Relaxed point defects in ZnGa4P4S (R3m)

Each is one defect in a periodic cell, named by the atoms that it adds and removes. Nearby atoms may have rearranged, and its site needn't be the most stable one. Unless it was free, the lattice is the bulk crystal's, which may come from another functional.

One interstitial Zn atom (Ga28P28S7Zn8, charge +1, atomic moments summing to 0.6 μB), relaxed in r2SCAN:
71
Lattice="-7.6953 -6.6643 0 1.9238 -9.9965 0 0 -2.2214 15.7264" pbc="T T T"
Zn -5.762 -5.56 1.49
P -5.811 -16.666 2.318
P -3.845 -13.299 2.309
P -5.789 -10.007 2.284
P -1.935 -10 2.297
P -3.81 -6.694 2.324
P -0.003 -6.643 2.293
P -1.911 -3.321 2.285
Ga -5.826 -14.395 3.149
Ga -0.069 -11.135 3.132
Ga -3.855 -11.043 3.122
Ga -5.769 -7.847 3.144
Ga -1.835 -7.815 3.13
Ga -3.773 -4.416 3.145
Ga -0.001 -4.437 3.094
P -5.786 -14.435 5.487
P -3.849 -11.099 5.474
P -0.011 -11.112 5.482
P -5.778 -7.78 5.486
P -1.919 -7.78 5.475
P -3.846 -4.441 5.486
P -0.003 -4.444 5.451
Ga -3.847 -15.552 6.237
Ga -5.772 -12.213 6.242
Ga -1.909 -5.557 6.238
Ga -0.003 -2.237 6.244
Ga -1.924 -12.219 6.258
Ga -3.836 -8.887 6.254
Ga -0.003 -8.894 6.256
P -3.852 -15.549 8.601
P -5.776 -12.221 8.602
P -1.927 -12.214 8.619
P -3.852 -8.88 8.616
P -0.01 -8.883 8.614
P -1.918 -5.548 8.599
P -0.003 -2.219 8.607
Ga -5.772 -16.658 9.367
Ga -3.846 -13.332 9.372
Ga -5.769 -10.006 9.367
Ga -1.924 -9.998 9.385
Ga -3.835 -6.657 9.365
Ga 0.004 -6.664 9.379
Ga -1.917 -3.334 9.377
P -5.777 -16.656 11.733
P -3.855 -13.332 11.747
P -5.771 -10.014 11.732
P -3.842 -6.655 11.734
P -1.924 -9.997 11.76
P -0.003 -6.664 11.754
P -1.925 -3.331 11.753
Ga -5.766 -7.786 12.409
Ga -5.769 -14.444 12.496
Ga -1.921 -14.44 12.495
Ga -3.842 -11.115 12.497
Ga 0.011 -11.113 12.497
Ga -1.921 -7.778 12.496
Ga 0.004 -4.446 12.495
S -5.79 -14.425 14.826
S -1.911 -14.424 14.824
S -3.85 -11.119 14.828
S -0.02 -11.093 14.826
S -5.779 -7.775 14.773
S -1.911 -7.764 14.824
S -0.01 -4.456 14.822
Zn -3.849 -15.453 15.663
Zn 1.838 -12.263 15.669
Zn -5.777 -12.207 15.697
Zn -1.923 -12.215 15.707
Zn -3.764 -8.933 15.676
Zn 0.005 -8.884 15.704
Zn -1.933 -5.553 15.698

One interstitial Ga atom (Ga29P28S7Zn7, charge +3), loosely relaxed in r2SCAN:
71
Lattice="-7.6953 -6.6643 0 1.9238 -9.9965 0 0 -2.2214 15.7264" pbc="T T T"
Ga -5.766 -5.571 1.486
P -5.762 -16.648 2.295
P -3.851 -13.363 2.289
P -5.796 -10.043 2.25
P -1.918 -10.01 2.251
P -3.86 -6.69 2.303
P -0.023 -6.648 2.262
P -1.898 -3.349 2.255
Ga -0.102 -11.201 3.138
Ga -3.847 -10.982 3.13
Ga -1.8 -7.859 3.136
Ga 0 -4.461 3.12
Ga -5.87 -14.382 3.199
Ga -5.771 -7.917 3.197
Ga -3.739 -4.419 3.197
P -5.783 -14.443 5.511
P -3.847 -11.128 5.459
P 0.005 -11.111 5.465
P -5.785 -7.791 5.509
P -1.939 -7.786 5.463
P -3.844 -4.453 5.508
P -0.005 -4.456 5.459
Ga -3.846 -15.562 6.258
Ga -5.777 -12.218 6.257
Ga -1.914 -12.228 6.259
Ga -3.845 -8.908 6.257
Ga -0.006 -8.898 6.262
Ga -1.904 -5.569 6.256
Ga -0.005 -2.253 6.261
P -3.851 -15.565 8.611
P -5.773 -12.232 8.608
P -1.92 -12.223 8.612
P -3.848 -8.9 8.613
P -0.011 -8.893 8.614
P -1.921 -5.564 8.607
P 0 -2.234 8.612
Ga -5.773 -16.675 9.361
Ga -3.84 -13.344 9.361
Ga -5.765 -10.02 9.366
Ga -1.919 -10.012 9.381
Ga -3.836 -6.677 9.361
Ga 0.005 -6.675 9.377
Ga -1.915 -3.347 9.37
P -5.779 -16.662 11.744
P -3.85 -13.34 11.736
P -5.771 -10.028 11.749
P -3.842 -6.672 11.745
P -1.928 -3.344 11.744
P -1.919 -10.008 11.754
P -0.001 -6.671 11.751
Ga -5.767 -7.797 12.364
Ga -5.763 -14.444 12.475
Ga -1.924 -14.447 12.469
Ga -3.828 -11.129 12.475
Ga 0.009 -11.13 12.474
Ga -1.911 -7.794 12.475
Ga -0.007 -4.457 12.481
S -5.796 -14.434 14.812
S -1.898 -14.434 14.808
S -3.846 -11.154 14.813
S -0.027 -11.097 14.811
S -5.775 -7.783 14.837
S -1.903 -7.78 14.811
S -0.011 -4.478 14.818
Zn -3.844 -15.407 15.598
Zn 1.779 -12.304 15.616
Zn -3.699 -8.995 15.624
Zn -5.776 -12.225 15.656
Zn -1.913 -12.231 15.654
Zn 0.006 -8.897 15.666
Zn -1.933 -5.576 15.661

One interstitial Ga atom (Ga29P28S7Zn7, charge +1), relaxed in r2SCAN:
71
Lattice="-7.6953 -6.6643 0 1.9238 -9.9965 0 0 -2.2214 15.7264" pbc="T T T"
Ga 0.017 -11.124 0.733
P -5.755 -16.647 2.326
P -3.858 -13.331 2.27
P -5.774 -10.002 2.28
P -1.954 -9.981 2.327
P -3.849 -6.67 2.287
P -0.006 -6.659 2.282
P -1.934 -3.361 2.33
Ga -5.772 -14.409 3.088
Ga -3.87 -11.133 3.084
Ga -5.742 -7.802 3.088
Ga -1.916 -7.752 3.093
Ga -3.881 -4.463 3.084
Ga 0.028 -4.458 3.089
Ga -0.004 -11.105 3.293
P -5.777 -14.435 5.45
P -3.853 -11.106 5.447
P -5.775 -7.778 5.45
P -3.855 -4.446 5.445
P -1.926 -7.768 5.453
P 0 -4.444 5.451
P -0.009 -11.108 5.581
Ga -3.847 -15.555 6.217
Ga -5.767 -12.221 6.228
Ga -3.84 -8.887 6.219
Ga -1.919 -5.549 6.223
Ga -1.956 -12.245 6.252
Ga 0.003 -8.853 6.251
Ga 0.03 -2.243 6.252
P -3.855 -15.545 8.582
P -5.777 -12.214 8.591
P -1.931 -12.222 8.609
P -3.845 -8.878 8.583
P -0.003 -8.873 8.606
P -1.921 -5.542 8.587
P 0.008 -2.222 8.608
Ga -3.84 -6.657 9.335
Ga -5.763 -16.659 9.354
Ga -3.852 -13.332 9.36
Ga -5.754 -9.997 9.357
Ga -1.923 -9.999 9.351
Ga 0.004 -6.657 9.366
Ga -1.915 -3.333 9.369
P -5.764 -16.654 11.726
P -3.86 -13.332 11.728
P -5.766 -9.996 11.722
P -1.927 -9.995 11.723
P -3.849 -6.662 11.707
P 0 -6.664 11.736
P -1.925 -3.332 11.743
Ga -5.756 -7.779 12.446
Ga -1.923 -7.778 12.447
Ga -5.769 -14.444 12.489
Ga -1.932 -14.446 12.457
Ga -3.844 -11.113 12.457
Ga 0.011 -11.1 12.455
Ga 0.018 -4.448 12.464
S -1.993 -14.455 14.767
S -5.79 -14.448 14.809
S -3.911 -11.081 14.786
S 0.012 -11.039 14.769
S -1.935 -7.85 14.775
S -5.698 -7.738 14.774
S 0.061 -4.477 14.774
Zn -3.881 -15.539 15.683
Zn -5.771 -12.256 15.693
Zn -2.058 -12.105 15.669
Zn -3.848 -8.899 15.708
Zn 0.013 -8.87 15.696
Zn -7.525 -8.773 15.668
Zn -1.943 -5.755 15.673

One interstitial Ga atom (Ga29P28S7Zn7, charge +2, atomic moments summing to 0.6 μB), relaxed in r2SCAN:
71
Lattice="-7.6953 -6.6643 0 1.9238 -9.9965 0 0 -2.2214 15.7264" pbc="T T T"
Ga -5.77 -5.573 1.481
P -5.811 -16.669 2.31
P -3.841 -13.32 2.304
P -5.793 -10.031 2.269
P -1.933 -10.019 2.265
P -3.82 -6.706 2.312
P -0.017 -6.657 2.273
P -1.896 -3.338 2.266
Ga -0.094 -11.169 3.136
Ga -3.854 -11.026 3.13
Ga -1.822 -7.85 3.131
Ga 0 -4.46 3.103
Ga -5.853 -14.39 3.174
Ga -5.777 -7.891 3.172
Ga -3.739 -4.423 3.169
P -5.785 -14.448 5.498
P -3.849 -11.118 5.471
P -0.006 -11.121 5.475
P -5.78 -7.792 5.497
P -1.927 -7.791 5.469
P -3.84 -4.454 5.495
P 0 -4.457 5.452
Ga -3.844 -15.562 6.244
Ga -5.774 -12.224 6.25
Ga -1.901 -5.571 6.246
Ga -1.92 -12.23 6.262
Ga -3.839 -8.902 6.258
Ga -0.007 -8.905 6.26
Ga -0.004 -2.253 6.25
P -3.852 -15.563 8.603
P -5.775 -12.239 8.605
P -1.922 -12.226 8.618
P -3.849 -8.897 8.616
P -0.007 -8.896 8.614
P -1.92 -5.56 8.602
P 0.001 -2.237 8.608
Ga -5.772 -16.677 9.361
Ga -3.841 -13.346 9.367
Ga -5.765 -10.025 9.364
Ga -1.919 -10.011 9.384
Ga -3.835 -6.672 9.361
Ga 0.002 -6.677 9.376
Ga -1.913 -3.346 9.375
P -5.778 -16.664 11.733
P -3.855 -13.345 11.74
P -5.768 -10.026 11.736
P -3.841 -6.668 11.733
P -0.001 -6.672 11.749
P -1.924 -3.343 11.749
P -1.923 -10.008 11.757
Ga -5.766 -7.794 12.382
Ga -5.768 -14.451 12.484
Ga -1.921 -14.449 12.475
Ga -3.835 -11.131 12.48
Ga 0.01 -11.125 12.48
Ga -1.916 -7.79 12.478
Ga 0.002 -4.456 12.483
S -5.793 -14.434 14.817
S -1.9 -14.443 14.808
S -3.849 -11.148 14.814
S -0.027 -11.1 14.812
S -5.775 -7.781 14.767
S -1.904 -7.779 14.809
S -0.008 -4.474 14.815
Zn -3.845 -15.424 15.63
Zn 1.8 -12.292 15.632
Zn -3.72 -8.978 15.637
Zn -5.776 -12.221 15.677
Zn -1.918 -12.236 15.669
Zn 0.008 -8.897 15.679
Zn -1.929 -5.575 15.675

S in place of one Zn atom (Ga28P28S8Zn6, charge +1, atomic moments summing to 0.6 μB), loosely relaxed in r2SCAN:
70
Lattice="-7.6953 -6.6643 0 1.9238 -9.9965 0 0 -2.2214 15.7264" pbc="T T T"
Zn -2.059 -10.086 0.027
Zn 0.061 -6.51 0.03
S 1.612 -9.772 0.221
P -3.877 -6.632 2.249
P -3.875 -13.305 2.269
P -5.834 -9.991 2.253
P -2.021 -9.971 2.326
P 1.711 -9.881 2.313
P -0.056 -6.597 2.332
P -1.975 -3.314 2.266
Ga -5.784 -7.768 2.992
Ga -5.814 -14.278 3.136
Ga -3.927 -11.091 3.105
Ga -0.175 -11.144 3.126
Ga -1.976 -7.742 3.103
Ga -3.891 -4.425 3.088
Ga -0.057 -4.374 3.116
P -5.827 -7.745 5.391
P -5.796 -14.422 5.478
P -3.878 -11.094 5.46
P -0.035 -11.1 5.467
P -1.952 -7.76 5.459
P -3.864 -4.432 5.452
P -0.021 -4.421 5.468
Ga -3.859 -15.543 6.232
Ga -3.878 -8.869 6.22
Ga -0.026 -8.879 6.241
Ga -1.935 -5.54 6.241
Ga -0.018 -2.204 6.238
Ga -5.788 -12.195 6.256
Ga -1.956 -12.217 6.251
P -3.85 -15.569 8.601
P -5.761 -12.232 8.61
P -1.91 -12.228 8.616
P -3.843 -8.888 8.6
P 0.009 -8.905 8.602
P -1.906 -5.556 8.6
P 0.016 -2.228 8.604
Ga -5.761 -16.684 9.399
Ga -3.829 -13.352 9.374
Ga -5.748 -10.012 9.384
Ga -1.903 -10.013 9.392
Ga -3.821 -6.667 9.361
Ga 0.021 -6.69 9.364
Ga -1.896 -3.34 9.391
P -3.812 -13.359 11.745
P -5.731 -10.024 11.748
P -3.787 -6.673 11.717
P 0.05 -6.717 11.718
P -5.711 -16.698 11.786
P -1.874 -10.031 11.797
P -1.868 -3.362 11.778
Ga -5.722 -14.476 12.506
Ga -1.877 -14.464 12.502
Ga 0.08 -11.155 12.538
Ga -3.813 -11.145 12.506
Ga -5.668 -7.803 12.501
Ga -1.868 -7.794 12.499
Ga 0.065 -4.519 12.494
S -5.491 -7.71 14.744
S 0.051 -4.696 14.742
S -5.691 -14.511 14.824
S -1.864 -14.433 14.822
S -3.855 -11.133 14.825
S -1.854 -7.797 14.812
S -0.127 -11.045 15.027
Zn -3.756 -15.605 15.663
Zn -5.754 -12.29 15.656
Zn -3.76 -8.908 15.652
Zn -1.875 -5.571 15.659

S in place of one Ga atom (Ga27P28S8Zn7, charge +3), relaxed in r2SCAN:
70
Lattice="-7.6953 -6.6643 0 1.9238 -9.9965 0 0 -2.2214 15.7264" pbc="T T T"
P -5.756 -16.578 2.312
P -3.926 -13.374 2.316
P -1.966 -10.053 2.262
P -5.815 -9.938 2.255
P -3.774 -6.656 2.256
P 0.028 -6.693 2.315
P -1.933 -3.318 2.262
S -5.747 -14.453 3.095
Ga -0.056 -11.115 3.142
Ga -3.921 -11.049 3.138
Ga -1.93 -7.875 3.142
Ga -5.658 -7.753 3.142
Ga -3.791 -4.495 3.144
Ga 0.013 -4.392 3.141
P -5.772 -14.439 5.428
P -3.845 -11.095 5.472
P -0.006 -11.122 5.475
P -5.771 -7.785 5.475
P -1.944 -7.771 5.477
P -3.832 -4.431 5.475
P -0.023 -4.428 5.476
Ga -3.776 -15.585 6.242
Ga -5.776 -12.146 6.233
Ga -0.06 -8.923 6.236
Ga -1.927 -12.221 6.272
Ga -3.846 -8.888 6.281
Ga -1.916 -5.558 6.278
Ga 0.003 -2.216 6.275
P -3.866 -15.538 8.603
P -5.78 -12.243 8.594
P -1.923 -12.212 8.621
P -3.848 -8.887 8.625
P 0.021 -8.87 8.598
P -1.93 -5.549 8.625
P -0.002 -2.225 8.624
Ga -5.764 -16.669 9.389
Ga -3.84 -13.326 9.383
Ga -5.766 -10.011 9.374
Ga -1.908 -9.994 9.378
Ga -3.845 -6.668 9.382
Ga -0.004 -6.661 9.395
Ga -1.923 -3.334 9.401
P -5.774 -10.009 11.749
P -5.769 -16.656 11.763
P -3.851 -13.329 11.754
P -0.01 -13.329 11.778
P -1.911 -9.986 11.756
P -3.851 -6.662 11.762
P 0.001 -6.654 11.771
Ga -5.766 -14.437 12.491
Ga -1.932 -14.449 12.51
Ga -3.834 -11.107 12.483
Ga 0.009 -11.11 12.495
Ga -5.76 -7.788 12.475
Ga -1.909 -7.776 12.504
Ga 0.004 -4.433 12.512
S -5.774 -14.415 14.834
S -3.845 -11.096 14.813
S -0.02 -11.117 14.839
S -5.747 -7.787 14.819
S -1.882 -7.769 14.849
S -1.967 -14.466 14.857
S -0.01 -4.402 14.858
Zn -5.762 -18.817 15.624
Zn -3.905 -15.59 15.626
Zn -3.807 -8.891 15.648
Zn 0.053 -8.91 15.635
Zn -5.768 -12.182 15.651
Zn -1.953 -12.234 15.657
Zn -1.931 -5.543 15.656

S in place of one Ga atom (Ga27P28S8Zn7, charge +1), relaxed in r2SCAN:
70
Lattice="-7.6953 -6.6643 0 1.9238 -9.9965 0 0 -2.2214 15.7264" pbc="T T T"
P -5.761 -16.652 2.221
P -3.847 -13.347 2.219
P -0.055 -6.649 2.217
P -5.8 -9.96 2.288
P -1.959 -10.031 2.293
P -3.817 -6.657 2.292
P -1.923 -3.3 2.298
S -5.716 -14.454 2.959
Ga -3.901 -11.095 3.114
Ga -0.016 -11.075 3.122
Ga -1.921 -7.83 3.112
Ga -5.727 -7.745 3.117
Ga -3.825 -4.466 3.113
Ga 0.006 -4.43 3.104
P -3.86 -11.111 5.468
P 0.003 -11.098 5.474
P -5.772 -7.767 5.471
P -1.916 -7.784 5.469
P 0.004 -4.452 5.464
P -3.853 -4.44 5.47
P -5.762 -14.446 5.679
Ga -1.92 -12.218 6.236
Ga -3.84 -8.89 6.241
Ga -1.917 -5.558 6.233
Ga 0.009 -2.23 6.235
Ga -3.822 -15.564 6.29
Ga -5.768 -12.208 6.287
Ga -0.002 -8.898 6.29
P -3.838 -15.552 8.647
P -5.774 -12.204 8.643
P -1.924 -12.212 8.606
P -3.848 -8.882 8.613
P -0.011 -8.888 8.646
P -1.923 -5.552 8.602
P -0.003 -2.219 8.605
Ga -5.765 -16.665 9.386
Ga -3.838 -13.327 9.383
Ga -5.767 -9.986 9.39
Ga -1.928 -10.002 9.399
Ga -3.83 -6.668 9.392
Ga 0.003 -6.662 9.387
Ga -1.919 -3.335 9.374
P -5.767 -16.663 11.764
P -3.847 -13.328 11.759
P -5.77 -9.995 11.762
P -1.928 -10 11.771
P -3.84 -6.666 11.762
P -0.002 -6.659 11.762
P -1.923 -3.333 11.752
Ga -5.766 -14.439 12.495
Ga -1.915 -14.443 12.503
Ga -3.844 -11.112 12.515
Ga 0.008 -11.115 12.499
Ga -5.755 -7.781 12.499
Ga -1.914 -7.78 12.51
Ga 0.007 -4.443 12.508
S -5.783 -14.422 14.823
S -1.929 -14.437 14.83
S -3.852 -11.104 14.838
S -0.018 -11.109 14.825
S -5.761 -7.777 14.824
S -1.934 -7.76 14.829
S -0.009 -4.438 14.832
Zn -5.771 -18.863 15.618
Zn -3.865 -15.555 15.616
Zn -0.002 -8.882 15.63
Zn -5.773 -12.2 15.697
Zn -1.937 -12.222 15.702
Zn -3.834 -8.894 15.699
Zn -1.93 -5.547 15.703

S in place of one Ga atom (Ga27P28S8Zn7, charge +2, atomic moments summing to 0.5 μB), loosely relaxed in r2SCAN:
70
Lattice="-7.6953 -6.6643 0 1.9238 -9.9965 0 0 -2.2214 15.7264" pbc="T T T"
P -5.756 -16.582 2.221
P -3.917 -13.363 2.219
P 0.01 -6.684 2.232
P -1.96 -10.054 2.277
P -5.813 -9.938 2.268
P -3.782 -6.657 2.275
P -1.934 -3.314 2.289
S -5.734 -14.451 2.931
Ga -3.92 -11.075 3.127
Ga -0.022 -11.088 3.138
Ga -1.908 -7.861 3.131
Ga -5.694 -7.733 3.13
Ga -3.828 -4.481 3.131
Ga 0.016 -4.422 3.127
P -3.857 -11.107 5.471
P -0.001 -11.107 5.481
P -5.769 -7.769 5.474
P -1.92 -7.785 5.477
P -3.847 -4.442 5.475
P 0.001 -4.445 5.475
P -5.766 -14.445 5.719
Ga -1.924 -12.223 6.249
Ga -1.913 -5.56 6.246
Ga -3.793 -15.579 6.299
Ga -5.767 -12.178 6.294
Ga -3.841 -8.89 6.254
Ga -0.03 -8.917 6.3
Ga 0.01 -2.224 6.25
P -5.776 -12.211 8.646
P -1.921 -12.213 8.61
P -3.848 -8.882 8.616
P -1.923 -5.552 8.606
P -0.003 -2.221 8.611
P -3.842 -15.552 8.651
P -0.006 -8.887 8.651
Ga -5.764 -16.669 9.391
Ga -3.836 -13.325 9.385
Ga -5.767 -9.987 9.389
Ga -1.928 -10.004 9.398
Ga -3.828 -6.67 9.393
Ga -0.001 -6.661 9.393
Ga -1.919 -3.337 9.382
P -5.768 -16.66 11.764
P -3.847 -13.326 11.756
P -5.771 -9.999 11.759
P -1.925 -9.996 11.769
P -3.842 -6.666 11.765
P -0.001 -6.654 11.766
P -1.928 -3.332 11.759
Ga -5.766 -14.437 12.485
Ga -1.921 -14.445 12.501
Ga -3.843 -11.111 12.503
Ga 0.007 -11.113 12.491
Ga -5.758 -7.783 12.485
Ga -1.91 -7.779 12.504
Ga 0.004 -4.436 12.505
S -5.788 -14.418 14.818
S -1.936 -14.448 14.836
S -3.852 -11.094 14.828
S -0.029 -11.116 14.824
S -5.756 -7.779 14.815
S -1.916 -7.761 14.834
S -0.011 -4.427 14.84
Zn -5.773 -18.846 15.59
Zn -3.878 -15.561 15.583
Zn 0.011 -8.896 15.609
Zn -5.77 -12.194 15.669
Zn -1.953 -12.227 15.678
Zn -3.828 -8.887 15.674
Zn -1.929 -5.546 15.687

P in place of one Zn atom (Ga28P29S7Zn6, charge +1), relaxed in r2SCAN:
70
Lattice="-7.6953 -6.6643 0 1.9238 -9.9965 0 0 -2.2214 15.7264" pbc="T T T"
Zn -3.801 -13.268 0.001
Zn -5.749 -10.058 0.011
Zn -2.047 -10.005 0.023
Zn -0.002 -6.586 0.008
Zn -2.01 -3.362 0.02
P -5.789 -16.668 2.108
P -3.832 -13.317 2.304
P -5.785 -10.028 2.31
P -1.968 -9.988 2.319
P -3.824 -6.66 2.299
P -0.024 -6.653 2.308
P -1.943 -3.354 2.316
Ga -5.77 -14.393 3.026
Ga -0.056 -11.133 3.033
Ga -5.725 -7.806 3.015
Ga -3.858 -11.118 3.126
Ga -1.922 -7.78 3.12
Ga -3.853 -4.456 3.115
Ga -0.009 -4.449 3.113
P -5.779 -14.462 5.414
P 0.012 -11.095 5.416
P -5.802 -7.761 5.404
P -3.851 -11.107 5.477
P -1.932 -7.776 5.481
P -3.854 -4.448 5.473
P -0.006 -4.446 5.472
Ga -3.852 -15.558 6.23
Ga -5.768 -12.236 6.218
Ga -1.907 -12.22 6.221
Ga -3.866 -8.882 6.222
Ga 0.005 -8.891 6.234
Ga -1.923 -5.555 6.249
Ga 0.004 -2.223 6.223
P -3.86 -15.556 8.608
P -5.774 -12.224 8.598
P -1.913 -12.215 8.601
P -3.861 -8.882 8.604
P 0.004 -8.888 8.613
P -1.923 -5.551 8.621
P -0.002 -2.217 8.603
Ga -5.768 -16.673 9.404
Ga -3.839 -13.332 9.362
Ga -5.775 -10.002 9.38
Ga -1.922 -10 9.374
Ga -3.845 -6.666 9.376
Ga 0.011 -6.667 9.381
Ga -1.912 -3.331 9.39
P -3.846 -13.327 11.745
P -5.762 -16.669 11.801
P 0.005 -13.312 11.783
P -5.78 -9.994 11.777
P -1.932 -9.989 11.765
P -3.843 -6.651 11.757
P 0.011 -6.662 11.765
Ga -5.754 -14.441 12.517
Ga -1.917 -14.431 12.509
Ga -3.849 -11.114 12.509
Ga -0.005 -11.098 12.542
Ga -5.736 -7.776 12.539
Ga -1.911 -7.769 12.501
Ga 0.002 -4.45 12.527
S -5.751 -14.469 14.839
S -1.916 -14.397 14.832
S -3.906 -11.103 14.832
S -1.888 -7.75 14.817
S -0.168 -11.051 14.897
S -5.564 -7.695 14.869
S -0.031 -4.584 14.884
P -0.015 -2.211 15.56
Zn -3.735 -8.914 15.723

P in place of one Ga atom (Ga27P29S7Zn7, charge +1, atomic moments summing to 0.5 μB), loosely relaxed in r2SCAN:
70
Lattice="-7.6953 -6.6643 0 1.9238 -9.9965 0 0 -2.2214 15.7264" pbc="T T T"
P -5.774 -16.561 2.314
P -3.895 -13.372 2.302
P -5.797 -9.955 2.291
P -1.956 -10.028 2.292
P -3.822 -6.656 2.295
P 0.013 -6.698 2.273
P -1.916 -3.308 2.299
P -5.761 -14.421 3.088
Ga -3.894 -11.093 3.106
Ga -0.015 -11.082 3.114
Ga -1.925 -7.823 3.096
Ga -5.738 -7.736 3.112
Ga -3.822 -4.459 3.104
Ga 0.013 -4.438 3.091
P -5.752 -14.463 5.462
P -3.851 -11.106 5.465
P 0.003 -11.11 5.467
P -5.775 -7.779 5.467
P -1.924 -7.777 5.457
P -3.842 -4.439 5.461
P -0.002 -4.45 5.453
Ga -3.81 -15.572 6.247
Ga -5.767 -12.211 6.229
Ga -1.918 -12.222 6.24
Ga -3.84 -8.888 6.243
Ga -0.008 -8.901 6.237
Ga -1.914 -5.558 6.238
Ga 0.007 -2.234 6.242
P -3.848 -15.546 8.612
P -5.772 -12.226 8.596
P -1.923 -12.212 8.605
P -3.849 -8.885 8.608
P 0.003 -8.876 8.605
P -1.925 -5.551 8.605
P -0.001 -2.221 8.608
Ga -5.764 -16.662 9.379
Ga -3.838 -13.328 9.377
Ga -5.766 -10.006 9.373
Ga -1.917 -9.994 9.381
Ga -3.838 -6.667 9.382
Ga 0.004 -6.66 9.382
Ga -1.92 -3.334 9.382
P -5.768 -16.66 11.76
P -3.851 -13.33 11.754
P -5.772 -10.004 11.753
P -1.918 -9.995 11.758
P -3.845 -6.665 11.758
P 0.002 -6.661 11.761
P -1.928 -3.334 11.762
Ga -5.766 -14.441 12.51
Ga -1.924 -14.447 12.516
Ga -3.838 -11.111 12.506
Ga 0.009 -11.114 12.507
Ga -5.758 -7.785 12.499
Ga -1.913 -7.779 12.514
Ga 0.005 -4.443 12.52
S -5.781 -14.425 14.84
S -1.945 -14.449 14.847
S -3.851 -11.1 14.831
S -0.014 -11.114 14.836
S -5.763 -7.778 14.83
S -1.921 -7.764 14.84
S -0.009 -4.413 14.851
Zn -5.768 -18.835 15.687
Zn -3.879 -15.57 15.68
Zn -5.775 -12.194 15.7
Zn -1.941 -12.226 15.701
Zn -3.832 -8.891 15.702
Zn 0.009 -8.896 15.665
Zn -1.928 -5.546 15.706

Zn in place of one S atom (Ga28P28S6Zn8, charge +2), relaxed in r2SCAN:
70
Lattice="-7.6953 -6.6643 0 1.9238 -9.9965 0 0 -2.2214 15.7264" pbc="T T T"
Zn 1.893 -9.964 0
Zn -3.461 -13.556 0.075
Zn -5.775 -9.559 0.088
Zn -0.383 -6.88 0.087
P -5.783 -16.672 2.295
P -3.868 -13.32 2.304
P -5.776 -10.017 2.315
P -1.917 -9.998 2.292
P -3.855 -6.67 2.288
P 0.014 -6.654 2.312
P -1.936 -3.323 2.294
Ga -5.767 -14.477 3.09
Ga -3.816 -11.097 3.088
Ga 0.001 -11.113 3.102
Ga -5.772 -7.757 3.094
Ga -1.94 -7.792 3.089
Ga -3.821 -4.465 3.092
Ga -0.028 -4.43 3.097
P -5.774 -14.44 5.449
P -3.854 -11.103 5.447
P -1.923 -7.77 5.447
P -0.009 -11.107 5.464
P -5.777 -7.777 5.453
P -3.852 -4.44 5.456
P -0.001 -4.441 5.455
Ga -3.845 -15.553 6.225
Ga -5.767 -12.225 6.22
Ga -1.929 -12.22 6.232
Ga -3.843 -8.885 6.217
Ga 0.006 -8.888 6.225
Ga -1.914 -5.557 6.227
Ga 0 -2.221 6.227
P -3.853 -15.552 8.599
P -5.77 -12.219 8.596
P -1.928 -12.222 8.608
P -3.844 -8.883 8.588
P -0.002 -8.879 8.601
P -1.92 -5.549 8.605
P 0.004 -2.217 8.603
Ga -5.759 -10 9.347
Ga -3.84 -6.667 9.348
Ga -5.77 -16.654 9.362
Ga -3.852 -13.341 9.366
Ga -1.918 -10.001 9.351
Ga 0.018 -6.668 9.369
Ga -1.913 -3.331 9.357
P -5.769 -9.997 11.728
P -1.926 -9.994 11.733
P -3.847 -6.662 11.731
P -1.925 -3.327 11.737
P -5.769 -16.661 11.775
P -3.848 -13.326 11.776
P -0.001 -6.661 11.784
Ga -5.764 -14.443 12.505
Ga -1.906 -14.45 12.469
Ga -3.843 -11.098 12.472
Ga -0.005 -11.111 12.47
Ga -5.751 -7.785 12.468
Ga -1.928 -7.786 12.474
Ga 0.009 -4.429 12.468
S -1.879 -14.44 14.803
S -3.826 -11.105 14.808
S -0.022 -11.13 14.804
S -5.784 -7.814 14.803
S -1.957 -7.764 14.809
S -0.009 -4.406 14.802
Zn -5.762 -14.447 15.268
Zn -1.933 -12.255 15.721
Zn -3.861 -8.896 15.71
Zn -1.877 -5.553 15.722

Zn in place of one S atom (Ga28P28S6Zn8, charge -2), relaxed in r2SCAN:
70
Lattice="-7.6953 -6.6643 0 1.9238 -9.9965 0 0 -2.2214 15.7264" pbc="T T T"
Zn -3.788 -13.466 0.043
Zn -0.018 -6.173 0.144
Zn -6.547 -10.504 0.164
P -5.751 -16.681 2.259
P -5.779 -10.041 2.327
P -1.894 -10.035 2.267
P -3.819 -6.742 2.279
P -1.895 -3.39 2.286
P -3.751 -13.413 2.359
P -0.004 -6.707 2.4
Ga -3.814 -11.17 3.02
Ga 0.039 -11.149 3.031
Ga -5.72 -14.473 3.069
Ga -5.754 -7.819 3.057
Ga -1.908 -7.846 3.109
Ga -3.784 -4.529 3.104
Ga 0.025 -4.49 3.155
P -3.828 -11.122 5.418
P 0.024 -11.13 5.413
P -5.766 -7.798 5.444
P -5.756 -14.465 5.456
P -1.929 -7.815 5.482
P -3.809 -4.483 5.469
P 0.004 -4.476 5.505
Ga -3.821 -15.579 6.225
Ga -5.734 -12.243 6.227
Ga -1.889 -12.237 6.187
Ga -3.847 -8.921 6.247
Ga 0.019 -8.922 6.224
Ga 0.016 -2.25 6.229
Ga -1.91 -5.596 6.261
P -1.896 -12.207 8.547
P -3.85 -15.564 8.583
P -5.76 -12.242 8.592
P -3.856 -8.899 8.619
P 0.004 -8.897 8.592
P -1.941 -5.558 8.605
P 0.01 -2.243 8.588
Ga -3.795 -13.333 9.339
Ga -5.761 -16.692 9.381
Ga -5.764 -10.032 9.398
Ga -1.911 -10.008 9.386
Ga -3.853 -6.671 9.394
Ga -0.013 -6.668 9.365
Ga -1.918 -3.329 9.38
P -5.762 -16.622 11.712
P -3.831 -13.318 11.658
P -0.029 -6.648 11.691
P -0.009 -13.281 11.75
P -5.772 -10.009 11.764
P -1.927 -9.992 11.756
P -3.865 -6.651 11.76
Ga -5.761 -14.359 12.543
Ga -1.931 -14.413 12.513
Ga -3.829 -11.148 12.533
Ga 0.04 -11.05 12.536
Ga -5.792 -7.772 12.52
Ga -1.921 -7.769 12.494
Ga -0.022 -4.452 12.491
Zn -5.572 -14.656 14.815
S -1.877 -14.401 14.824
S -3.913 -11.31 14.817
S -5.702 -7.907 14.827
S -2.066 -7.813 14.806
S -0.104 -4.37 14.805
S 0.033 -10.885 14.851
Zn -1.877 -12.151 15.648
Zn 1.889 -12.125 15.653
Zn -3.878 -9.132 15.659
Zn -1.983 -5.583 15.663
